Relaxed point defects in AgCaSF (Pccm)

Each is one defect in a periodic cell, named by the atoms that it adds and removes. Nearby atoms may have rearranged, and its site needn't be the most stable one. Unless it was free, the lattice is the bulk crystal's, which may come from another functional.

F in place of one S atom (Ag16Ca16F17S15, charge +1), relaxed in r2SCAN+rVV10:
64
Lattice="0 9.1583 -5.5527 0 -9.1583 -5.5527 -10.6968 0 -5.5527" pbc="T T T"
F -8.034 -0.024 -15.255
Ca -9.403 -1.295 -13.865
S -9.321 2.6 -13.911
F -8.037 -0.036 -12.473
F -5.33 -0.008 -12.494
Ag -8.035 4.585 -12.484
Ca -9.37 -7.858 -11.11
Ag -10.572 -4.396 -11.114
S -3.931 -2.63 -11.107
F -9.84 -2.255 -11.121
Ca -6.646 -1.295 -11.111
Ca -9.368 1.329 -11.108
Ca -3.982 1.34 -11.108
S -6.733 2.608 -11.11
Ag -5.372 4.568 -11.119
S -9.309 6.534 -11.105
Ag -7.916 -4.749 -9.702
F -8.041 -0.04 -9.745
F -5.328 -0.007 -9.724
F -2.665 0.005 -9.724
F -0.01 -0.001 -9.722
Ag -8.025 4.576 -9.743
S -6.877 -2.696 -8.549
Ag -10.652 -4.586 -8.358
Ca -6.684 1.288 -8.357
Ag -5.312 4.626 -8.356
Ca -6.683 -7.868 -8.307
S -3.985 -6.531 -8.321
Ag -5.312 -4.534 -8.33
S -1.325 -2.645 -8.267
Ca -9.4 -1.293 -8.347
Ca -3.986 -1.319 -8.341
Ca -1.347 1.344 -8.337
S -9.321 2.6 -8.31
S -3.985 2.629 -8.345
Ag -10.649 4.573 -8.319
Ca -3.984 7.84 -8.325
S -6.871 6.465 -8.122
F -8.024 -0.025 -6.961
F -5.368 -0.045 -6.963
F -2.669 -0.009 -6.953
F -0.007 0.044 -6.955
Ag -7.918 4.419 -6.973
Ag -2.651 4.579 -6.964
Ag -2.676 -4.575 -6.945
S -1.294 -6.423 -5.556
S -4.042 -2.625 -5.556
Ca -6.711 -1.309 -5.553
Ca -1.282 -1.311 -5.56
Ca -4.003 1.28 -5.559
S -6.722 2.57 -5.561
S -1.374 2.635 -5.556
Ag -5.282 4.532 -5.566
Ag -0.005 4.589 -5.562
Ca -1.328 7.838 -5.555
Ag -2.67 -4.568 -4.186
F -2.677 -0.011 -4.163
F -0.002 0.038 -4.159
Ag -2.645 4.579 -4.169
F -5.361 -0.038 -4.149
S -1.322 -2.645 -2.84
Ca -1.345 1.34 -2.777
F -2.655 0.006 -1.388
F -0.013 -0.003 -1.389

F in place of one Ag atom (Ag15Ca16F17S16, charge -2), relaxed in r2SCAN+rVV10:
64
Lattice="0 9.1583 -5.5527 0 -9.1583 -5.5527 -10.6968 0 -5.5527" pbc="T T T"
F -10.653 -0.014 -15.272
Ca -9.327 -1.355 -13.875
S -9.324 2.652 -13.926
Ag -8.087 -4.517 -12.505
F -10.67 -0.036 -12.513
F -5.33 0.012 -12.531
F -7.997 0.054 -12.528
Ca -9.393 -7.78 -11.111
S -9.093 -2.606 -11.106
S -4.017 -2.627 -11.114
Ca -6.654 -1.276 -11.114
Ca -9.372 1.29 -11.117
Ca -3.962 1.285 -11.11
S -6.717 2.596 -11.118
Ag -10.679 4.573 -11.139
Ag -5.386 4.573 -11.126
S -9.278 6.522 -11.112
Ag -8.045 -4.549 -9.777
F -2.687 -0.059 -9.706
F -10.666 -0.031 -9.716
F -5.327 0.009 -9.695
F -8.007 0.055 -9.699
Ag -2.74 4.413 -9.732
Ag -8.053 4.552 -9.732
S -1.357 -2.614 -8.487
Ca -6.676 -7.831 -8.372
S -3.981 -6.569 -8.397
Ag -5.346 -4.587 -8.357
Ca -9.323 -1.354 -8.354
Ca -1.323 1.288 -8.372
S -6.684 6.556 -8.388
Ca -3.99 7.8 -8.368
S -6.679 -2.606 -8.279
Ca -3.99 -1.359 -8.306
Ca -6.678 1.325 -8.305
S -3.989 2.591 -8.276
S -9.325 2.659 -8.297
Ag -5.361 4.567 -8.34
Ag -0.044 -4.564 -8.008
Ag -8.063 -4.59 -6.994
F -10.654 -0.012 -6.959
Ag -2.62 4.598 -6.965
F -2.678 9.104 -6.973
Ag -2.749 -4.747 -6.936
F -8.015 0.007 -6.945
F -5.334 0.003 -6.945
F -2.639 -0.034 -6.95
S -1.39 -6.64 -5.559
F -1.096 -3.631 -5.58
S -4.037 -2.621 -5.561
Ca -1.268 -1.485 -5.565
Ca -6.676 -1.317 -5.561
Ca -3.965 1.276 -5.559
S -6.7 2.591 -5.56
S -1.346 2.596 -5.568
Ag -5.345 4.556 -5.574
Ca -1.307 7.841 -5.567
F -8.023 0.002 -4.177
F -5.328 0 -4.175
F -2.645 -0.039 -4.176
Ag -2.598 4.582 -4.153
Ag -0.023 -4.562 -3.161
Ca -1.324 1.289 -2.756
S -1.351 -2.622 -2.647

F in place of one Ag atom (Ag15Ca16F17S16, charge +1, atomic moments summing to 0.7 μB), loosely relaxed in r2SCAN+rVV10:
64
Lattice="0 9.1583 -5.5527 0 -9.1583 -5.5527 -10.6968 0 -5.5527" pbc="T T T"
F -8.09 -0.021 -15.247
Ca -9.468 -1.382 -13.84
S -9.434 2.515 -13.796
F -8.071 -0.055 -12.477
F -5.305 0.046 -12.546
Ag -8.155 4.504 -12.471
F -10.015 -2.445 -11.873
S -4.013 -2.62 -11.154
Ca -6.594 -1.185 -11.178
Ca -3.973 1.377 -11.162
Ca -9.421 -7.865 -11.076
Ca -9.408 1.271 -11.096
S -6.803 2.591 -11.086
Ag -5.506 4.582 -11.123
S -9.349 6.507 -11.119
S -8.296 -2.9 -10.01
Ag -8.053 -5.325 -9.784
F -2.667 0.052 -9.778
F -8.036 0.035 -9.67
F -5.31 0.042 -9.745
F -0.066 -0.011 -9.725
Ag -8.148 4.525 -9.673
Ag -5.455 -4.67 -8.374
S -6.84 -2.713 -8.44
S -1.475 -2.737 -8.434
Ca -3.987 -1.318 -8.41
S -3.929 2.65 -8.428
Ag -5.297 4.622 -8.368
Ca -6.717 -7.928 -8.34
S -4.03 -6.586 -8.348
Ca -6.673 1.299 -8.333
Ca -1.369 1.292 -8.294
S -6.793 6.511 -8.268
Ca -3.989 7.801 -8.344
Ca -9.456 -1.211 -8.211
S -9.352 2.693 -8.222
Ag -0.142 -4.654 -7.733
F -5.379 -0.09 -6.997
F -2.682 -0.067 -6.978
Ag -2.911 -4.516 -6.924
F -8.047 0.007 -6.901
F -0.054 0.02 -6.949
Ag -7.888 4.597 -6.915
Ag -2.602 4.625 -6.938
S -1.213 -6.162 -5.764
S -4.109 -2.647 -5.66
S -6.578 2.481 -5.662
Ca -1.274 -1.454 -5.641
Ca -3.994 1.202 -5.564
Ag -5.236 4.483 -5.601
Ca -1.378 7.812 -5.57
Ca -6.755 -1.312 -5.503
S -1.405 2.595 -5.544
Ag -0.05 4.565 -5.421
Ag -2.605 -4.661 -4.185
F -5.36 -0.083 -4.162
F -2.671 -0.094 -4.21
F -0.007 -0.06 -4.188
Ag -2.68 4.478 -4.142
Ag 0 -4.609 -2.913
S -1.365 -2.652 -2.893
Ca -1.386 1.293 -2.854
F -2.673 0 -1.42
F -0.088 0.064 -1.354

F in place of one Ca atom (Ag16Ca15F17S16, charge -1), loosely relaxed in r2SCAN+rVV10:
64
Lattice="0 9.1583 -5.5527 0 -9.1583 -5.5527 -10.6968 0 -5.5527" pbc="T T T"
Ca -9.366 -1.294 -13.949
S -9.273 2.681 -13.772
F -10.677 -0.019 -12.51
F -8.021 -0.029 -12.489
F -5.361 -0.028 -12.542
Ag -8.045 4.585 -12.425
F -8.655 -7.221 -11.141
S -9.338 -2.717 -11.135
S -3.944 -2.618 -11.144
Ca -6.692 -1.352 -11.149
Ca -9.356 1.332 -11.148
Ca -4.042 1.292 -11.149
S -6.64 2.6 -11.144
S -9.314 6.523 -11.15
Ag -10.585 -4.802 -11.015
Ag -5.461 -4.557 -11.005
Ag -5.354 4.606 -11.023
F -10.68 -0.016 -9.796
F -8.036 -0.034 -9.808
F -5.358 -0.031 -9.762
F -0.047 -0.073 -9.663
F -2.711 0.027 -9.745
Ag -8.041 4.639 -9.689
Ag -8.002 -4.623 -9.646
Ag -2.683 -4.598 -9.629
Ag -2.666 4.489 -9.626
F -7.916 9.022 -9.621
S -4.046 -6.582 -8.567
S -9.272 2.688 -8.533
Ca -6.726 -7.898 -8.36
S -6.695 -2.66 -8.42
Ca -9.379 -1.304 -8.353
Ca -4.005 -1.328 -8.374
Ca -6.737 1.267 -8.396
Ca -1.256 1.31 -8.415
Ca -4 7.828 -8.368
Ag -5.363 -4.632 -8.266
S -1.411 -2.649 -8.346
S -6.681 6.501 -8.315
Ag -0.016 -4.587 -8.228
S -4.041 2.575 -8.208
Ag -5.341 4.539 -8.225
Ag -0.023 4.575 -8.241
F -7.928 -0.133 -7.133
F -5.319 0.008 -6.986
F -2.608 -0.042 -7.005
Ag -7.979 4.577 -6.92
Ag -2.673 -4.528 -6.844
Ag -2.7 4.589 -6.841
S -1.555 -6.513 -5.62
S -4.016 -2.584 -5.596
Ca -1.295 -1.373 -5.599
Ca -6.745 -1.251 -5.611
Ca -3.916 1.209 -5.599
S -7.096 2.486 -5.627
S -1.389 2.596 -5.606
Ca -1.274 7.952 -5.601
Ag -0.031 4.581 -5.457
F -5.31 -0.004 -4.219
F -2.62 -0.045 -4.193
S -1.425 -2.665 -2.867
Ca -1.265 1.315 -2.789
F -0.074 -0.085 -1.549
F -2.708 0.028 -1.449

F in place of one Ca atom (Ag16Ca15F17S16, charge -3), loosely relaxed in r2SCAN+rVV10:
64
Lattice="0 9.1583 -5.5527 0 -9.1583 -5.5527 -10.6968 0 -5.5527" pbc="T T T"
F -7.944 -0.14 -15.11
Ca -9.37 -1.31 -13.865
S -9.314 2.72 -13.594
F -8.036 -0.007 -12.456
F -5.411 -0.019 -12.517
F -2.717 0.013 -12.498
Ag -10.307 -5.035 -11.119
S -9.391 -2.729 -11.112
S -3.939 -2.554 -11.11
Ca -6.728 -1.366 -11.114
Ca -9.36 1.34 -11.102
Ca -4.083 1.306 -11.111
S -6.648 2.625 -11.102
Ag -10.676 4.561 -11.116
S -9.339 6.564 -11.105
F -9.43 -7.011 -11.046
F -8.041 -0.012 -9.764
Ag -7.899 -4.813 -9.707
F -5.406 -0.02 -9.708
F -2.723 0.014 -9.727
Ag -8.018 4.659 -9.723
F -0.107 -0.151 -9.566
S -9.317 2.703 -8.588
Ca -6.761 -7.827 -8.386
S -3.995 -6.602 -8.369
S -6.693 -2.665 -8.394
Ca -9.371 -1.308 -8.355
Ca -1.272 1.357 -8.436
Ag -5.31 -4.618 -8.333
Ag -0.016 -4.546 -8.273
S -1.444 -2.639 -8.293
Ca -4.027 -1.29 -8.335
Ca -6.752 1.332 -8.284
S -3.985 2.56 -8.308
Ag -5.3 4.541 -8.336
S -6.692 6.49 -8.281
Ca -4.029 7.869 -8.341
F -7.939 -0.136 -7.113
F -2.63 0.004 -6.974
Ag -7.886 4.384 -6.956
Ag -2.626 4.552 -6.955
Ag -8.014 -4.466 -6.948
Ag -2.695 -4.518 -6.933
F -5.332 0.02 -6.949
F -0.004 0.013 -6.917
S -1.7 -6.442 -5.568
Ag -5.37 -4.517 -5.557
S -4.061 -2.522 -5.562
Ca -1.323 -1.338 -5.563
Ca -6.761 -1.204 -5.562
Ca -3.973 1.312 -5.562
S -6.535 2.635 -5.564
S -1.413 2.613 -5.558
Ag -5.167 4.576 -5.557
Ca -1.295 7.926 -5.557
Ag -2.68 -4.535 -4.175
F -5.331 0.022 -4.172
F -2.643 0.001 -4.152
F -0.005 0.009 -4.199
Ag -2.623 4.537 -4.151
Ag -0.018 -4.549 -2.858
S -1.443 -2.638 -2.831
Ca -1.278 1.347 -2.689
F -0.109 -0.15 -1.545

F in place of one Ca atom (Ag16Ca15F17S16, charge -2, atomic moments summing to 0.8 μB), loosely relaxed in r2SCAN+rVV10:
64
Lattice="0 9.1583 -5.5527 0 -9.1583 -5.5527 -10.6968 0 -5.5527" pbc="T T T"
Ca -9.379 -1.317 -13.935
S -9.309 2.698 -13.714
F -5.407 -0.027 -12.56
F -8.046 -0.024 -12.502
Ag -8.036 4.613 -12.442
F -8.94 -6.966 -11.163
Ca -6.727 -1.364 -11.157
Ca -9.369 1.329 -11.154
Ca -4.084 1.28 -11.156
S -9.347 6.542 -11.152
S -9.353 -2.799 -11.147
S -3.952 -2.582 -11.145
S -6.651 2.611 -11.149
Ag -10.341 -5.126 -10.976
Ag -5.246 -4.596 -11.016
Ag -5.367 4.614 -11.019
F -8.054 -0.032 -9.81
F -5.404 -0.034 -9.757
F -2.731 0.013 -9.753
Ag -7.875 -4.661 -9.657
Ag -8.018 4.674 -9.686
Ag -2.627 -4.663 -9.586
F -0.095 -0.112 -9.631
Ag -2.639 4.455 -9.605
F -7.941 9.006 -9.614
S -9.316 2.713 -8.616
S -4.02 -6.599 -8.469
Ca -6.759 -7.861 -8.412
S -6.685 -2.663 -8.395
Ca -9.376 -1.324 -8.379
Ca -4.031 -1.309 -8.367
Ca -6.772 1.308 -8.356
Ca -1.293 1.316 -8.416
Ca -4.029 7.843 -8.382
S -1.435 -2.649 -8.345
S -4.013 2.557 -8.305
Ag -0.016 4.615 -8.266
S -6.676 6.5 -8.333
Ag -5.305 -4.617 -8.238
Ag -5.299 4.545 -8.244
Ag -0.016 -4.563 -8.135
F -7.942 -0.145 -7.148
F -5.34 0.026 -6.992
F -2.636 -0.026 -6.997
F -0.002 -0.026 -6.955
Ag -7.927 4.491 -6.935
Ag -2.677 -4.485 -6.8
Ag -2.638 4.633 -6.823
S -1.621 -6.527 -5.654
S -4.048 -2.56 -5.604
Ca -1.32 -1.382 -5.601
Ca -6.757 -1.24 -5.612
Ca -3.963 1.262 -5.601
S -6.675 2.615 -5.588
S -1.418 2.602 -5.624
Ca -1.298 7.935 -5.601
Ag 0.001 4.549 -5.424
F 0.001 -0.023 -4.252
F -5.331 0.003 -4.223
F -2.644 -0.028 -4.201
S -1.452 -2.661 -2.895
Ca -1.291 1.314 -2.786
F -0.103 -0.132 -1.584
F -2.725 0.004 -1.446

S in place of one F atom (Ag16Ca16F15S17, charge -1), loosely relaxed in r2SCAN+rVV10:
64
Lattice="0 9.1583 -5.5527 0 -9.1583 -5.5527 -10.6968 0 -5.5527" pbc="T T T"
S -10.68 -0.003 -15.277
S -9.259 2.675 -13.85
Ca -9.245 -1.407 -13.737
F -7.988 0.019 -12.455
F -5.349 -0.021 -12.499
Ag -8.048 4.567 -12.497
S -9.254 6.472 -11.169
Ag -10.683 -4.59 -11.106
Ag -5.345 -4.576 -11.104
S -9.293 -2.64 -11.061
S -4.001 -2.623 -11.136
Ca -6.672 -1.32 -11.088
Ca -9.354 1.332 -11.1
Ca -4.023 1.321 -11.119
S -6.678 2.602 -11.083
Ag -7.999 -4.582 -9.71
Ag -2.69 -4.577 -9.713
F -10.693 0.002 -9.723
F -8.04 0.001 -9.722
F -5.396 0.003 -9.725
F -2.849 0.011 -9.714
Ag -8.002 4.589 -9.726
Ag -2.687 4.567 -9.726
S -4.022 -6.558 -8.366
S -6.67 -2.597 -8.363
Ca -6.672 1.322 -8.356
S -9.296 2.642 -8.385
Ca -4.019 7.839 -8.355
Ca -6.67 -7.837 -8.327
Ag -5.351 -4.58 -8.323
S -1.446 -2.684 -8.284
Ca -9.349 -1.332 -8.348
Ca -4.021 -1.321 -8.33
S -4.006 2.624 -8.309
Ag -10.683 4.591 -8.33
Ag -5.345 4.578 -8.334
Ag -0.01 4.569 -8.331
S -6.684 6.531 -8.308
Ca -1.444 1.396 -8.197
F -7.989 -0.013 -6.986
Ag -2.664 -4.574 -6.944
F -5.348 0.019 -6.947
F -2.696 -0.017 -6.902
Ag -8.01 4.579 -6.943
Ag -2.688 4.579 -6.944
F 0.001 -0.005 -6.783
Ca -9.252 1.408 -5.702
Ca -1.436 7.756 -5.709
S -1.447 -6.473 -5.619
Ag -5.345 -4.579 -5.563
Ca -6.667 -1.32 -5.565
S -6.688 2.626 -5.584
Ag -0.015 4.586 -5.551
S -4.017 -2.6 -5.527
Ca -1.344 -1.331 -5.543
Ca -4.021 1.321 -5.538
S -1.398 2.635 -5.513
F -7.841 -0.007 -4.164
F -5.291 0.002 -4.169
F -2.661 0 -4.168
S -1.398 -2.64 -2.833
Ca -1.343 1.336 -2.797
F -0.003 -0.001 -1.562
F -2.696 0.02 -1.435

S in place of one Ag atom (Ag15Ca16F16S17, charge +1), relaxed in r2SCAN+rVV10:
64
Lattice="0 9.1583 -5.5527 0 -9.1583 -5.5527 -10.6968 0 -5.5527" pbc="T T T"
S -9.34 2.588 -14.002
Ca -9.376 -1.298 -13.908
Ag -10.682 -4.569 -13.786
F -5.317 -0.058 -12.481
F -8.017 -0.015 -12.496
Ag -8.074 -4.4 -12.381
S -3.968 -2.623 -11.153
Ca -4.017 1.322 -11.153
S -6.784 2.67 -11.21
S -9.358 -2.603 -11.127
Ca -6.698 -1.378 -11.113
Ca -9.359 1.283 -11.095
S -9.342 6.608 -11.115
Ag -5.327 -4.581 -11.041
Ag -10.636 4.605 -11.013
Ag -5.307 4.56 -11.042
F -8.035 -0.026 -9.762
F -5.355 0.01 -9.772
F -2.724 -0.008 -9.764
F -0.041 0.011 -9.761
F -8.034 -9.064 -9.747
Ag -2.605 -4.582 -9.677
Ag -2.707 4.568 -9.66
Ag -8.02 4.537 -9.606
S -7.723 -5.524 -9.258
Ca -6.714 1.28 -8.458
S -3.965 -6.524 -8.417
S -1.376 -2.614 -8.372
Ca -9.355 -1.366 -8.385
Ca -1.442 1.288 -8.401
S -9.326 2.614 -8.357
S -6.741 6.578 -8.39
Ca -3.984 7.818 -8.367
Ca -6.602 -7.951 -8.258
Ag -5.21 -4.465 -8.26
S -6.654 -2.54 -8.31
Ca -4.047 -1.3 -8.336
S -4.07 2.637 -8.296
Ag -5.397 4.615 -8.268
Ag -0.084 4.522 -8.228
F -8.027 0.038 -6.99
F -2.683 0 -6.971
F -0.006 0.082 -7.022
Ag -2.642 -4.55 -6.889
F -5.37 0.127 -6.937
Ag -2.711 4.592 -6.888
Ag -7.885 -4.276 -6.808
Ca -9.465 1.236 -5.673
S -1.303 2.649 -5.687
S -1.393 -6.518 -5.558
S -3.966 -2.612 -5.559
Ca -6.677 -1.263 -5.59
Ca -1.312 -1.326 -5.611
Ca -3.953 1.316 -5.552
Ca -1.366 7.819 -5.602
Ag -0.018 -4.551 -5.455
S -6.929 2.749 -5.509
F -5.324 0.023 -4.191
F -2.654 -0.006 -4.206
F -0.002 -0.01 -4.205
S -1.38 -2.635 -2.802
Ca -1.339 1.319 -2.831
F -0.04 -0.039 -1.471
F -2.673 0.018 -1.431

S in place of one Ca atom (Ag16Ca15F16S17, charge -2), loosely relaxed in r2SCAN+rVV10:
64
Lattice="0 9.1583 -5.5527 0 -9.1583 -5.5527 -10.6968 0 -5.5527" pbc="T T T"
Ca -9.3 -1.323 -13.982
S -9.2 2.654 -13.667
Ag -10.635 -4.597 -13.467
Ag -10.639 4.601 -13.474
F -5.376 -0.059 -12.641
F -7.961 -0.015 -12.557
F -10.643 -0.021 -12.532
Ag -7.918 -4.569 -12.272
Ag -7.973 4.602 -12.266
S -9.241 -2.459 -11.271
S -3.918 -2.581 -11.206
Ca -6.651 -1.37 -11.205
Ca -4.082 1.222 -11.241
Ca -9.28 1.311 -11.183
S -6.595 2.615 -11.154
S -9.332 6.508 -11.191
Ag -5.185 -4.613 -10.833
Ag -5.349 4.655 -10.817
Ag -10.298 -4.439 -10.683
Ag -10.631 4.498 -10.691
F -10.644 -0.044 -9.876
F -5.362 -0.051 -9.81
F -7.976 -0.01 -9.832
F -2.666 0.033 -9.838
F -7.968 9.072 -9.713
F -0.072 -0.207 -9.632
Ag -7.769 -4.845 -9.489
Ag -7.978 4.581 -9.491
Ag -2.598 -4.733 -9.355
Ag -2.572 4.417 -9.375
S -4.063 -6.652 -8.554
S -9.332 2.645 -8.584
Ca -6.719 -7.875 -8.481
S -6.673 -2.691 -8.464
S -3.909 2.527 -8.497
S -1.386 -2.682 -8.393
Ca -9.32 -1.31 -8.421
Ca -4.007 -1.319 -8.443
Ca -6.734 1.341 -8.406
S -6.639 6.467 -8.388
Ca -1.259 1.23 -8.344
Ag -5.282 -4.644 -8.035
Ag -5.253 4.491 -8.048
F -7.966 -0.063 -7.168
F -5.338 0.037 -7.087
F -2.647 -0.057 -7.037
Ag -2.75 -4.178 -6.575
Ag -2.555 4.663 -6.595
S -1.902 -6.419 -6.384
Ca -1.294 -1.35 -5.671
Ca -6.784 -1.207 -5.687
Ca -4.01 1.294 -5.677
S -6.632 2.645 -5.695
S -1.391 2.591 -5.671
Ca -1.249 7.922 -5.66
S -4.13 -2.436 -5.633
S -0.343 -6.639 -5.028
F -5.335 -0.013 -4.294
F -2.653 -0.047 -4.308
S -1.368 -2.688 -3.004
Ca -1.282 1.213 -2.977
Ca -4.012 -1.349 -2.911
F -0.072 -0.112 -1.631
F -2.697 -0.08 -1.533

S in place of one Ca atom (Ag16Ca15F16S17, charge -1, atomic moments summing to 0.7 μB), loosely relaxed in r2SCAN+rVV10:
64
Lattice="0 9.1583 -5.5527 0 -9.1583 -5.5527 -10.6968 0 -5.5527" pbc="T T T"
Ca -9.294 -1.306 -13.949
S -9.236 2.671 -13.706
Ag -10.634 -4.549 -13.625
F -5.382 -0.068 -12.606
F -10.655 0.002 -12.51
F -7.976 0.013 -12.53
Ag -7.875 -4.574 -12.343
Ag -8.002 4.613 -12.335
S -3.912 -2.589 -11.182
S -9.271 -2.46 -11.237
Ca -6.676 -1.367 -11.176
Ca -4.115 1.201 -11.194
S -6.652 2.612 -11.158
S -9.323 6.511 -11.176
Ca -9.308 1.316 -11.142
Ag -5.181 -4.612 -10.891
Ag -10.657 4.526 -10.863
Ag -5.385 4.635 -10.887
Ag -10.226 -4.535 -10.808
F -5.383 -0.052 -9.769
F -10.664 -0.017 -9.827
F -7.996 -0.003 -9.8
F -2.682 0.022 -9.809
F -7.959 9.087 -9.685
F -0.085 -0.229 -9.614
Ag -8.018 4.583 -9.56
Ag -7.732 -4.802 -9.537
Ag -2.592 -4.72 -9.485
Ag -2.74 4.549 -9.512
S -3.897 2.556 -8.484
S -9.341 2.654 -8.51
Ca -6.693 -7.874 -8.45
S -3.987 -6.629 -8.433
S -6.675 -2.696 -8.433
S -1.377 -2.642 -8.396
Ca -9.329 -1.305 -8.391
Ca -4.018 -1.32 -8.41
Ca -1.275 1.213 -8.351
Ca -6.745 1.321 -8.356
S -6.663 6.47 -8.376
Ca -4.009 7.808 -8.417
Ag -5.228 -4.612 -8.092
Ag -5.303 4.483 -8.106
Ag -0.017 4.543 -8.103
F -7.962 -0.084 -7.124
F -2.651 -0.051 -7.009
F -5.323 0.028 -7.036
Ag -2.618 -4.162 -6.737
Ag -2.605 4.63 -6.72
S -1.872 -6.413 -6.098
S -1.39 2.599 -5.652
S -4.08 -2.517 -5.594
Ca -1.289 -1.329 -5.632
Ca -6.766 -1.216 -5.639
Ca -3.994 1.295 -5.632
S -6.621 2.639 -5.643
Ca -1.266 7.89 -5.641
S -0.094 -6.804 -5.163
F -5.312 -0.014 -4.253
F -2.649 -0.043 -4.258
S -1.369 -2.695 -2.978
Ca -1.291 1.238 -2.91
F -0.085 -0.119 -1.595
F -2.697 -0.054 -1.488

Ag in place of one F atom (Ag17Ca16F15S16, charge +2), relaxed in r2SCAN+rVV10:
64
Lattice="0 9.1583 -5.5527 0 -9.1583 -5.5527 -10.6968 0 -5.5527" pbc="T T T"
F -10.502 -0.004 -15.246
S -9.289 2.618 -13.921
Ca -9.604 -1.258 -13.551
F -8.042 0.076 -12.599
Ag -8.071 -4.537 -12.523
F -5.342 0.068 -12.513
Ag -8.007 4.581 -12.429
S -9.505 6.54 -11.505
S -6.594 2.589 -11.297
Ca -9.472 -7.694 -11.149
Ag -5.398 -4.553 -11.069
S -3.976 -2.593 -11.109
Ca -6.671 -1.197 -11.065
Ca -9.417 1.353 -11.137
Ca -3.957 1.358 -11.117
S -9.335 -2.539 -11.049
Ag -8.03 -4.535 -9.702
F -8.036 0.132 -9.725
F -5.304 0.073 -9.727
F -2.595 0.061 -9.738
Ag -7.931 3.668 -9.67
Ag -8.096 6.269 -9.729
S -3.986 -6.463 -8.351
Ag -10.687 -4.558 -8.403
S -6.73 -2.539 -8.408
Ca -3.935 -1.279 -8.41
Ca -9.397 -1.2 -8.401
S -3.985 2.654 -8.358
Ca -6.599 -7.695 -8.32
Ag -5.344 -4.482 -8.306
S -1.368 -2.578 -8.342
Ca -6.645 1.298 -8.282
Ca -1.354 1.411 -8.335
Ag -5.354 4.577 -8.296
Ca -4.024 7.891 -8.329
S -9.458 2.597 -8.196
S -6.603 6.583 -8.016
F -2.682 -9.125 -6.956
Ag -2.673 -4.514 -6.969
F -5.248 0.084 -7.025
F -2.682 0.051 -6.955
Ag -2.71 4.637 -6.967
F -0.123 0.123 -6.853
F -8.017 0.046 -6.828
Ca -6.46 -1.306 -5.874
S -1.385 -6.467 -5.562
Ag -0.027 -4.484 -5.613
S -3.986 -2.585 -5.562
Ca -4.026 1.406 -5.564
Ag -0.067 4.558 -5.627
Ca -1.347 7.892 -5.586
Ag -5.319 -4.552 -5.526
Ca -1.43 -1.267 -5.493
S -6.79 2.62 -5.545
S -1.417 2.639 -5.545
Ag -2.655 -4.552 -4.175
F -5.556 -0.001 -4.214
F -2.782 0.063 -4.167
F -0.056 0.079 -4.172
Ag -2.71 4.612 -4.202
S -1.404 -2.593 -2.808
Ca -1.413 1.366 -2.788
Ag -0.001 4.634 -2.849
F -0.031 0.073 -1.398

Ag in place of one F atom (Ag17Ca16F15S16, charge +1, atomic moments summing to 0.6 μB), loosely relaxed in r2SCAN+rVV10:
64
Lattice="0 9.1583 -5.5527 0 -9.1583 -5.5527 -10.6968 0 -5.5527" pbc="T T T"
F -10.513 0.036 -15.225
S -9.279 2.645 -13.889
Ca -9.579 -1.288 -13.604
Ag -8.04 -4.457 -12.56
F -8.053 0.061 -12.609
F -5.306 0.093 -12.509
Ag -8.032 4.635 -12.424
S -9.542 6.651 -11.446
Ca -9.465 -7.7 -11.164
S -6.603 2.478 -11.224
Ag -5.385 -4.536 -11.063
S -9.328 -2.555 -11.063
S -3.945 -2.586 -11.068
Ca -6.651 -1.196 -11.079
Ca -9.415 1.323 -11.123
Ca -3.963 1.365 -11.094
Ag -5.454 4.606 -11.05
Ag -8.029 -4.54 -9.716
F -5.288 0.035 -9.706
F -8.035 0.065 -9.729
F -2.595 0.064 -9.711
Ag -7.996 3.688 -9.673
Ag -8.048 6.257 -9.711
S -3.98 -6.468 -8.364
Ag -10.69 -4.545 -8.408
S -6.735 -2.555 -8.387
Ca -3.93 -1.297 -8.39
Ca -9.412 -1.201 -8.38
Ag -10.577 4.604 -8.418
Ca -6.611 -7.705 -8.303
Ag -5.339 -4.492 -8.288
S -1.353 -2.625 -8.319
Ca -6.664 1.309 -8.312
Ca -1.345 1.425 -8.323
S -9.502 2.424 -8.271
S -3.999 2.667 -8.344
Ag -5.375 4.615 -8.292
Ca -4.003 7.913 -8.333
S -6.498 6.719 -8.036
Ag -2.681 -4.552 -6.963
F -2.685 0.05 -6.957
F -5.264 0.084 -7.025
Ag -2.707 4.662 -6.963
F -2.679 -9.114 -6.946
F -0.112 0.092 -6.876
F -8.007 0.047 -6.83
Ca -6.483 -1.298 -5.836
Ag -0.034 -4.491 -5.63
S -4.007 -2.62 -5.586
Ca -4.031 1.426 -5.582
S -6.807 2.659 -5.584
S -1.39 2.656 -5.568
Ag -0.038 4.603 -5.628
Ca -1.355 7.899 -5.567
S -1.392 -6.47 -5.543
Ca -1.444 -1.299 -5.522
Ag -2.707 -4.549 -4.175
F -0.085 0.011 -4.203
F -5.532 0.056 -4.24
F -2.781 0.063 -4.2
Ag -2.659 4.609 -4.192
S -1.425 -2.591 -2.831
Ca -1.414 1.352 -2.812
F -0.062 0.068 -1.386
